Relaxed crystal structures

VCr2 (I4/mmm), relaxed in r2SCAN:
{"group": "I4/mmm", "cell": {"a": 2.933, "c": 8.89}, "sites": [["V", "2a", 0, 0, 0], ["Cr", "4e", 0, 0, 0.331]]}

TiCr2 (P63/mmc), no spin, relaxed in r2SCAN:
{"group": "P6_3/mmc", "cell": {"a": 4.858, "c": 7.781}, "sites": [["Ti", "4f", "1/3", "2/3", 0.0604], ["Cr", "2a", 0, 0, 0], ["Cr", "6h", 0.83, 0.66, 0.25]]}

TiCr2 (P4/nmm), relaxed in r2SCAN:
{"group": "P4/nmm", "origin": 2, "cell": {"a": 2.98, "c": 9.74}, "sites": [["Ti", "2c", 0.25, 0.25, 0.1013], ["Cr", "2c", 0.25, 0.25, 0.7248], ["Cr", "2c", 0.25, 0.25, 0.4221]]}
